Relaxed surfaces of ZrNb3Mn8 (P-4m2)

Miller indices refer to the conventional cell with roughly a = 5.0 Å, c = 7.1 Å. A slab's termination, or an adsorbate's site, needn't be the most stable one. Unless it was free, the lattice is the bulk crystal's, which may come from another functional.

A (001) slab (32 Mn, 12 Nb and 4 Zr atoms), relaxed in r2SCAN with the first 18 atoms held:
48
Lattice="5.0698 0 0 -0.1884 10.0795 0 0 0 28.3313" pbc="T T F"
Mn 3.792 0.003 11.94
Mn 1.184 5.037 11.94
Mn 3.698 5.042 11.94
Mn 1.089 10.077 11.94
Nb -0.047 2.52 12.806
Nb -0.141 7.56 12.806
Mn 2.495 1.248 13.75
Mn 2.481 3.792 13.75
Mn 2.401 6.288 13.75
Mn 2.387 8.831 13.75
Zr 0 0 14.581
Zr -0.094 5.04 14.581
Mn 1.231 2.529 15.523
Mn 3.744 2.511 15.523
Mn 1.137 7.569 15.523
Mn 3.65 7.55 15.523
Nb 2.535 0 16.474
Nb 2.441 5.04 16.474
Zr 0 0 7.656
Zr -0.094 5.04 7.656
Mn 1.248 2.536 8.476
Mn 3.728 2.504 8.476
Mn 3.634 7.543 8.476
Mn 1.154 7.576 8.476
Nb 2.535 0 9.337
Nb 2.441 5.04 9.337
Mn -0.017 1.247 10.199
Mn 4.993 3.793 10.199
Mn -0.111 6.286 10.199
Mn 4.898 8.833 10.199
Nb 2.488 2.52 11.115
Nb 2.394 7.56 11.115
Mn -0.015 1.248 17.255
Mn 4.991 3.791 17.255
Mn -0.109 6.288 17.255
Mn 4.897 8.831 17.255
Nb 2.488 2.52 18.122
Nb 2.394 7.56 18.122
Mn 3.802 0.035 19.056
Mn 1.174 5.005 19.056
Mn 3.708 5.075 19.056
Mn 1.079 10.045 19.056
Nb -0.047 2.52 19.771
Nb -0.141 7.56 19.771
Mn 2.372 1.275 20.866
Mn 2.603 3.765 20.866
Mn 2.278 6.314 20.866
Mn 2.509 8.805 20.866

A (001) slab (64 Mn, 24 Nb and 8 Zr atoms, net moment 2.6 μB), relaxed in r2SCAN with the first 44 atoms held:
96
Lattice="5.0698 0 0 -0.3769 20.159 0 0 0 29.1628" pbc="T T F"
Mn 3.792 0.003 11.94
Mn 1.184 5.037 11.94
Mn 3.698 5.042 11.94
Mn 1.089 10.077 11.94
Mn 3.603 10.082 11.94
Mn 0.995 15.117 11.94
Mn 3.509 15.122 11.94
Mn 0.901 20.156 11.94
Nb -0.047 2.52 12.806
Nb -0.141 7.56 12.806
Nb -0.236 12.599 12.806
Nb -0.33 17.639 12.806
Mn 2.495 1.248 13.75
Mn 2.481 3.792 13.75
Mn 2.401 6.288 13.75
Mn 2.387 8.831 13.75
Mn 2.306 11.327 13.75
Mn 2.292 13.871 13.75
Mn 2.212 16.367 13.75
Mn 2.198 18.911 13.75
Zr 0 0 14.581
Zr -0.094 5.04 14.581
Zr -0.188 10.079 14.581
Zr -0.283 15.119 14.581
Mn 1.231 2.529 15.523
Mn 3.744 2.511 15.523
Mn 1.137 7.569 15.523
Mn 3.65 7.55 15.523
Mn 1.043 12.609 15.523
Mn 3.556 12.59 15.523
Mn 0.949 17.648 15.523
Mn 3.462 17.63 15.523
Nb 2.535 0 16.474
Nb 2.441 5.04 16.474
Nb 2.346 10.079 16.474
Nb 2.252 15.119 16.474
Mn 5.041 1.25 17.257
Mn -0.065 3.79 17.257
Mn 4.947 6.289 17.257
Mn -0.16 8.83 17.257
Mn 4.853 11.329 17.257
Mn -0.254 13.87 17.257
Mn 4.758 16.369 17.257
Mn -0.348 18.909 17.257
Zr -0.277 15.192 7.619
Zr 4.687 20.086 7.619
Mn 1.25 2.411 8.45
Mn 3.742 2.399 8.442
Mn 1.045 12.72 8.442
Mn 3.537 12.708 8.45
Mn 1.18 7.566 8.476
Mn 3.607 7.554 8.476
Mn 3.442 17.623 8.504
Mn 0.968 17.655 8.504
Nb 2.437 5.052 9.427
Nb 2.35 10.067 9.427
Nb 2.256 15.156 9.357
Nb 2.155 20.122 9.357
Mn -0.057 3.827 10.095
Mn 4.935 6.266 10.145
Mn -0.147 8.853 10.145
Mn 4.844 11.292 10.095
Mn 5.036 1.23 10.209
Mn -0.249 13.89 10.209
Mn -0.298 16.367 10.215
Mn 4.708 18.911 10.215
Nb 2.487 2.56 11.083
Nb 2.394 7.56 11.094
Nb 2.3 12.559 11.083
Nb 2.205 17.639 11.123
Nb 2.493 2.512 18.123
Nb 2.394 7.56 18.129
Nb 2.295 12.607 18.123
Nb 2.205 17.639 18.128
Mn 0.994 15.135 19.031
Mn 3.489 15.134 19.009
Mn 0.921 20.144 19.009
Mn 3.416 20.144 19.031
Mn 1.196 5 19.071
Mn 3.733 5.062 19.081
Mn 1.054 10.058 19.081
Mn 3.591 10.119 19.071
Nb -0.039 2.434 19.834
Nb -0.141 7.56 19.789
Nb 4.826 12.685 19.834
Nb -0.33 17.639 19.888
Mn 2.487 1.245 20.825
Mn 2.3 13.874 20.825
Mn 2.648 3.738 20.906
Mn 2.301 6.315 20.883
Mn 2.486 8.804 20.883
Mn 2.139 11.381 20.906
Mn 2.201 16.382 20.867
Mn 2.209 18.896 20.867
Zr 5.063 0.032 21.528
Zr -0.275 15.087 21.528

A (100) slab (48 Mn, 18 Nb and 6 Zr atoms), relaxed in r2SCAN with the first 24 atoms held:
72
Lattice="8.6922 0 0 -2.8461 8.213 0 0 0 28.9344" pbc="T T F"
Zr 0.026 0.098 12.574
Mn 4.403 1.635 12.569
Nb 0.041 3.181 12.574
Mn 5.853 3.672 12.58
Zr 2.949 4.205 12.574
Mn -1.366 5.742 12.569
Nb 2.964 7.287 12.574
Mn 0.084 7.778 12.58
Mn 2.262 1.617 13.853
Mn 6.581 1.651 13.852
Mn 5.185 5.724 13.853
Mn 0.812 5.758 13.852
Nb 4.421 0.121 15.109
Mn 0.1 1.636 15.125
Nb 4.518 3.145 15.109
Mn 1.575 3.708 15.092
Nb -1.348 4.228 15.109
Mn 3.023 5.743 15.125
Nb -1.251 7.252 15.109
Mn 4.498 7.815 15.092
Mn 2.3 1.671 16.365
Mn 6.606 1.685 16.366
Mn 0.837 5.792 16.366
Mn 5.223 5.777 16.365
Zr 8.589 0.117 7.527
Mn 4.363 1.553 7.458
Mn 5.82 3.535 7.5
Zr 2.819 4.224 7.527
Mn -1.406 5.66 7.458
Mn 0.051 7.642 7.5
Nb -0.076 3.212 7.856
Nb 2.847 7.318 7.856
Mn 2.235 1.582 8.683
Mn 5.158 5.689 8.683
Mn 6.513 1.538 8.786
Mn 0.744 5.645 8.786
Mn 0.034 1.559 10.044
Nb 4.438 3.113 9.989
Mn 2.957 5.665 10.044
Nb -1.331 7.22 9.989
Nb 4.379 0.035 10.093
Mn 1.554 3.614 10.081
Nb -1.391 4.141 10.093
Mn 4.477 7.72 10.081
Mn 2.24 1.581 11.268
Mn 6.536 1.598 11.305
Mn 0.766 5.704 11.305
Mn 5.164 5.687 11.268
Mn 4.471 1.671 17.595
Nb 0.078 3.261 17.608
Mn 5.876 3.738 17.634
Mn -1.298 5.777 17.595
Nb 3.001 7.367 17.608
Mn 0.107 7.845 17.634
Zr 0.084 0.17 17.654
Zr 3.007 4.277 17.654
Mn 6.659 1.7 18.935
Mn 0.89 5.807 18.935
Mn 2.295 1.754 18.978
Mn 5.218 5.86 18.978
Nb 4.491 0.15 19.977
Nb 4.558 3.202 20.038
Nb -1.279 4.256 19.977
Nb -1.211 7.309 20.038
Mn 1.586 3.81 20.249
Mn 4.509 7.916 20.249
Mn 0.156 1.653 20.357
Mn 3.079 5.76 20.357
Mn 2.785 1.468 21.594
Mn 6.262 1.964 21.575
Mn 5.708 5.574 21.594
Mn 0.493 6.071 21.575

A (101) slab (32 Mn, 12 Nb and 4 Zr atoms, net moment 1.5 μB), relaxed in r2SCAN with the first 16 atoms held:
48
Lattice="5.0698 0 0 -0.0942 8.6917 0 0 0 29.9252" pbc="T T F"
Mn 2.669 1.417 12.141
Mn 0.065 5.722 12.139
Nb 0.047 8.602 12.63
Nb 2.629 4.36 12.704
Mn 1.42 2.129 14.197
Mn 3.933 2.118 14.212
Mn 0.123 4.273 14.175
Mn 1.372 6.434 14.183
Mn 3.886 6.437 14.179
Mn 2.589 8.634 14.213
Nb 2.676 4.263 15.728
Zr 0.094 8.587 15.712
Mn 0.16 2.8 16.245
Mn 2.669 7.186 16.247
Nb 0.141 5.68 16.736
Nb 2.723 1.438 16.81
Zr 0.064 5.718 7.558
Nb 2.57 1.37 7.838
Mn 0.066 0.015 7.859
Mn 2.586 4.272 7.863
Nb 0.003 2.836 8.672
Nb 2.578 7.234 8.65
Mn 0.039 7.195 10.039
Mn 1.323 0.649 10.087
Mn 3.875 0.655 10.114
Mn 2.605 2.894 10.1
Mn 1.329 5.043 10.063
Mn 3.848 5.051 10.081
Zr 0.107 2.814 11.63
Nb 2.586 7.186 11.631
Mn 0.205 1.319 18.24
Mn 3.99 3.534 18.279
Mn 1.505 3.566 18.304
Mn 1.385 7.891 18.264
Mn 3.917 7.904 18.289
Mn 2.674 5.733 18.386
Nb 2.793 1.325 19.734
Zr 0.144 5.702 19.921
Mn 0.101 8.593 20.435
Nb 0.398 2.718 20.565
Mn 2.801 4.147 20.577
Nb 2.54 7.394 20.774
Mn 4.145 1.269 22.383
Mn 1.673 0.333 22.597
Mn 1.866 5.616 22.611
Mn 4.677 7.033 22.554
Mn 4.331 4.217 22.721
Mn 1.808 2.938 22.84

A (103) slab (48 Mn, 18 Nb and 6 Zr atoms, net moment 2.7 μB), relaxed in r2SCAN with the first 24 atoms held:
72
Lattice="5.0698 0 0 -0.2826 16.6954 0 0 0 27.082" pbc="T T F"
Nb -0.236 16.649 11.775
Nb 2.441 8.355 11.891
Mn 2.575 1.505 12.09
Mn 1.231 5.678 12.093
Mn 3.744 5.661 12.101
Mn -0.123 9.819 12.069
Mn 1.089 13.997 12.061
Mn 3.603 14.002 12.058
Zr 0 2.988 12.314
Nb 2.394 11.347 12.338
Mn -0.065 7.555 13.129
Mn 2.306 15.897 13.169
Nb -0.141 12.085 13.913
Nb 2.535 3.791 14.028
Mn 1.325 1.114 14.231
Mn 3.838 1.097 14.239
Mn -0.029 5.255 14.206
Mn 1.184 9.433 14.198
Mn 3.698 9.438 14.196
Mn 2.387 13.637 14.228
Nb 2.488 6.783 14.476
Zr -0.188 15.12 14.451
Mn 0.029 2.991 15.266
Mn 2.401 11.333 15.307
Mn -0.026 2.588 7.637
Mn 3.755 6.205 7.74
Mn 1.147 6.271 7.672
Mn 2.378 10.702 7.693
Nb 4.835 9.119 7.799
Mn 1.104 14.725 7.82
Nb 2.677 0.674 7.922
Mn 3.577 14.682 7.876
Zr -0.156 12.016 7.995
Nb 2.487 3.745 8.347
Mn 0.098 0.057 8.692
Mn 2.405 8.303 8.846
Nb -0.048 4.513 9.741
Nb 2.363 12.853 9.683
Mn 1.194 1.889 9.931
Mn 3.786 1.853 9.913
Mn 2.455 6.063 9.943
Mn -0.204 14.425 9.942
Mn 1.143 10.232 9.957
Mn 3.654 10.238 9.988
Zr -0.093 7.551 10.155
Nb 2.295 15.912 10.249
Mn -0.133 12.129 10.945
Mn 2.521 3.755 11.058
Nb -0.055 7.504 16.059
Nb 2.361 15.904 16.189
Mn 3.796 4.896 16.343
Mn 2.481 9.046 16.323
Mn 1.137 13.235 16.322
Mn 3.673 13.196 16.311
Mn 0.083 0.696 16.375
Mn 1.272 4.884 16.355
Nb 2.608 2.239 16.604
Zr -0.092 10.61 16.593
Mn -0.168 15.096 17.343
Mn 2.48 6.763 17.493
Nb 0.085 3.032 18.13
Nb 2.45 11.417 18.253
Mn 1.184 8.723 18.417
Mn 3.742 8.747 18.427
Nb 2.415 14.253 18.392
Mn 1.461 0.269 18.528
Mn 2.575 4.495 18.52
Mn 3.972 0.371 18.586
Mn -0.099 12.746 18.58
Zr -0.041 6.037 18.74
Mn 2.479 2.27 19.695
Mn -0.061 10.514 19.763

A (211) slab (48 Mn, 18 Nb and 6 Zr atoms, net moment 2.5 μB), relaxed in r2SCAN with the first 24 atoms held:
72
Lattice="8.6922 0 0 2.901 9.5857 0 0 0 27.2462" pbc="T T F"
Mn 7.377 3.069 11.843
Mn 8.812 7.819 11.844
Zr 3.062 1.762 12.651
Nb 4.491 6.542 12.659
Mn 8.85 1.307 12.928
Mn 5.229 3.719 12.937
Mn 9.535 3.707 12.945
Mn 10.26 6.11 12.948
Mn 6.65 8.476 12.934
Mn 11.023 8.505 12.917
Nb 5.97 0.893 13.193
Nb 7.317 5.623 13.232
Mn 3.043 4.333 14.016
Mn 4.509 9.17 14.015
Nb 7.414 3.056 14.831
Zr 8.886 7.862 14.823
Mn 3.766 0.222 15.117
Mn 8.152 0.234 15.108
Mn 4.491 2.624 15.12
Mn 5.254 5.02 15.088
Mn 9.573 4.991 15.106
Mn 5.982 7.407 15.1
Nb 1.548 2.138 15.403
Nb 3.102 6.993 15.364
Mn 7.164 0.427 7.37
Mn 8.592 5.245 7.448
Zr 6.038 8.699 8.333
Mn 1.563 3.502 8.419
Mn 0.718 1.057 8.547
Mn 2.274 5.884 8.524
Mn 5.225 1.169 8.58
Nb 4.405 3.913 8.616
Mn 6.517 5.786 8.567
Mn 3.006 8.305 8.58
Nb 7.292 2.972 8.96
Nb 8.816 7.92 8.987
Mn 2.973 1.704 9.66
Mn 4.457 6.586 9.729
Zr 8.829 5.235 10.437
Nb 7.348 0.445 10.529
Mn 0.829 2.399 10.715
Mn 4.446 0.021 10.762
Mn 5.184 2.404 10.78
Mn 5.949 4.814 10.806
Mn 2.303 7.219 10.767
Mn 6.627 7.201 10.76
Nb 3.086 4.391 11.028
Nb 4.444 9.106 11.034
Mn 5.98 0.869 16.184
Mn 7.46 5.697 16.15
Zr 3.077 4.393 17.007
Nb 4.526 9.153 16.977
Mn 8.828 3.853 17.224
Mn 3.769 1.515 17.3
Mn 8.166 1.511 17.309
Mn 5.303 6.326 17.323
Mn 9.669 6.324 17.272
Mn 10.289 8.692 17.273
Nb 6.009 3.48 17.49
Nb 7.425 8.269 17.528
Mn 1.613 2.274 18.41
Mn 3.181 7.012 18.386
Nb 7.521 5.635 18.894
Zr 5.976 0.873 19.095
Nb 0.368 0.038 19.371
Mn 3.13 0.404 19.457
Mn 3.838 2.883 19.536
Nb 10.174 4.948 19.47
Mn 5.491 7.648 19.52
Mn 9.543 7.649 19.546
Mn 7.975 2.945 19.581
Mn 4.611 5.196 19.587

A (102) slab (64 Mn, 24 Nb and 8 Zr atoms), relaxed in r2SCAN with the first 36 atoms held:
96
Lattice="10.0812 0 0 -4.8511 12.3661 0 0 0 25.9243" pbc="T T F"
Zr 0 0.021 11.115
Zr 5.041 0.021 11.115
Mn 0.068 4.641 11.121
Mn 5.109 4.641 11.121
Nb 0.142 9.225 11.216
Nb 5.183 9.225 11.216
Mn -2.345 10.8 11.155
Mn 2.695 10.8 11.155
Mn 1.296 2.588 11.895
Mn 3.839 2.561 11.875
Mn 6.337 2.588 11.895
Mn 8.88 2.561 11.875
Mn 2.535 0.53 12.619
Mn 7.576 0.53 12.619
Nb 2.615 5.193 12.563
Nb 7.656 5.193 12.563
Mn 0.121 6.736 12.584
Mn 5.162 6.736 12.584
Nb -2.378 8.266 12.589
Nb 2.662 8.266 12.589
Mn -3.601 10.859 13.312
Mn -1.06 10.85 13.305
Mn 1.439 10.859 13.312
Mn 3.98 10.85 13.305
Zr 0.095 4.176 14.018
Zr 5.135 4.176 14.018
Mn 0.163 8.797 14.024
Mn 5.204 8.797 14.024
Nb 0.047 1.014 14.119
Nb 5.088 1.014 14.119
Mn 2.6 2.589 14.058
Mn 7.641 2.589 14.058
Mn -1.106 6.716 14.778
Mn 1.391 6.744 14.797
Mn 3.934 6.716 14.778
Mn 6.431 6.744 14.797
Mn -1.215 3.287 7.386
Mn 3.825 3.287 7.386
Mn 1.311 2.717 7.538
Mn 6.352 2.717 7.538
Mn 4.678 0.636 8.09
Mn 9.718 0.636 8.09
Mn -2.148 6.388 8.097
Mn 2.892 6.388 8.097
Zr 0.216 8.16 8.242
Zr 5.257 8.16 8.242
Nb 0.333 5.238 8.468
Nb 5.374 5.238 8.468
Mn -3.692 10.861 8.875
Mn 1.348 10.861 8.875
Mn -1.062 10.714 9.084
Mn 3.978 10.714 9.084
Mn 0.007 2.601 9.615
Mn 5.048 2.601 9.615
Nb 2.497 1.048 9.732
Nb 7.537 1.048 9.732
Mn -2.392 8.685 9.714
Mn 2.648 8.685 9.714
Nb 2.604 4.122 9.795
Nb 7.644 4.122 9.795
Mn -1.135 6.713 10.423
Mn 1.383 6.708 10.427
Mn 3.905 6.713 10.423
Mn 6.423 6.708 10.427
Mn 2.628 4.708 15.443
Mn 7.669 4.708 15.443
Nb 2.56 0.084 15.464
Nb 7.601 0.084 15.464
Nb -2.343 9.327 15.501
Nb 2.698 9.327 15.501
Mn 0.224 10.876 15.519
Mn 5.265 10.876 15.519
Mn 1.373 2.641 16.148
Mn 6.413 2.641 16.148
Mn 3.942 2.654 16.166
Mn 8.983 2.654 16.166
Mn 0.097 0.63 16.935
Mn 5.138 0.63 16.935
Nb 0.136 5.106 16.992
Nb 5.176 5.106 16.992
Mn -2.35 6.7 17.043
Mn 2.691 6.7 17.043
Zr 0.154 8.264 16.983
Zr 5.195 8.264 16.983
Mn -1.058 10.972 17.676
Mn 3.982 10.972 17.676
Mn -3.577 11.021 17.777
Mn 1.464 11.021 17.777
Nb 2.687 1.16 18.088
Nb 7.727 1.16 18.088
Nb 2.649 4.044 18.084
Nb 7.69 4.044 18.084
Mn -2.317 8.91 18.426
Mn 2.723 8.91 18.426
Mn 0.11 2.72 18.546
Mn 5.151 2.72 18.546

A (111) slab (64 Mn, 24 Nb and 8 Zr atoms), relaxed in r2SCAN with the first 32 atoms held:
96
Lattice="8.6922 0 0 2.956 12.9505 0 0 0 27.8325" pbc="T T F"
Nb 7.262 5.21 11.952
Nb 4.394 11.685 11.952
Mn 0.788 3.309 12.324
Mn 5.174 3.317 12.312
Mn 2.306 9.793 12.312
Mn 6.612 9.784 12.324
Zr 3.007 1.378 12.699
Zr 8.831 7.853 12.699
Mn 8.795 1.042 13.113
Mn 2.988 4.257 13.123
Mn 5.927 7.517 13.113
Mn 8.812 10.733 13.123
Nb 5.915 0.74 13.501
Nb 3.047 7.216 13.501
Mn 9.518 5.242 13.929
Mn 5.199 5.264 13.903
Mn 6.65 11.718 13.929
Mn 11.023 11.739 13.903
Nb 7.359 3.328 14.319
Nb 4.491 9.803 14.319
Mn 4.436 3.018 14.736
Mn 7.377 6.258 14.714
Mn 10.26 9.493 14.736
Mn 4.509 12.733 14.714
Nb 1.493 2.654 15.166
Nb 7.317 9.13 15.166
Mn 3.711 0.753 15.539
Mn 8.098 0.762 15.527
Mn 5.229 7.237 15.527
Mn 9.535 7.229 15.539
Zr 3.062 5.297 15.914
Zr 8.886 11.773 15.914
Mn 6.668 3.436 7.502
Mn 3.8 9.911 7.502
Mn 4.365 4.798 8.099
Mn 10.189 11.273 8.099
Mn 1.479 1.873 8.169
Mn 7.303 8.348 8.169
Nb 4.411 1.844 8.359
Nb 10.235 8.32 8.359
Nb 7.265 1.23 8.951
Mn 2.351 5.727 9.032
Nb 4.397 7.705 8.951
Mn 8.175 12.202 9.032
Mn 6.533 5.856 9.056
Mn 3.665 12.331 9.056
Zr 8.785 3.937 9.531
Zr 5.916 10.413 9.531
Mn 2.905 0.364 9.887
Mn 5.874 3.673 9.93
Mn 8.729 6.839 9.887
Mn 3.006 10.148 9.93
Nb 3.008 3.314 10.337
Nb 8.833 9.789 10.337
Mn 0.772 1.328 10.706
Mn 5.136 1.335 10.676
Mn 2.268 7.81 10.676
Mn 6.596 7.803 10.706
Nb 4.433 5.89 11.134
Nb 10.257 12.366 11.134
Mn 7.297 2.361 11.525
Mn 1.504 5.589 11.497
Mn 4.429 8.836 11.525
Mn 7.328 12.065 11.497
Mn 5.922 1.706 16.345
Mn 3.054 8.182 16.345
Mn 8.843 4.951 16.359
Mn 5.975 11.426 16.359
Nb 5.981 4.615 16.738
Nb 3.113 11.09 16.738
Mn 3.771 2.7 17.118
Mn 8.117 2.717 17.138
Mn 5.249 9.192 17.138
Mn 9.596 9.175 17.118
Nb 1.581 0.768 17.46
Nb 7.405 7.243 17.46
Mn 1.644 3.67 17.905
Mn 7.468 10.145 17.905
Mn 7.358 0.453 17.969
Mn 4.49 6.928 17.969
Nb 4.379 0.113 18.257
Nb 1.511 6.588 18.257
Mn 3.807 4.699 18.752
Mn 8.106 4.677 18.846
Mn 5.238 11.152 18.846
Mn 9.631 11.174 18.752
Zr 5.968 2.638 19.138
Zr 3.099 9.113 19.138
Mn 3.138 2.225 19.495
Mn 8.962 8.7 19.495
Nb 9.085 2.04 19.564
Nb 6.217 8.515 19.564
Mn 5.98 5.704 19.657
Mn 3.112 12.179 19.657
Mn 2.493 0.11 20.558
Mn 8.317 6.585 20.558
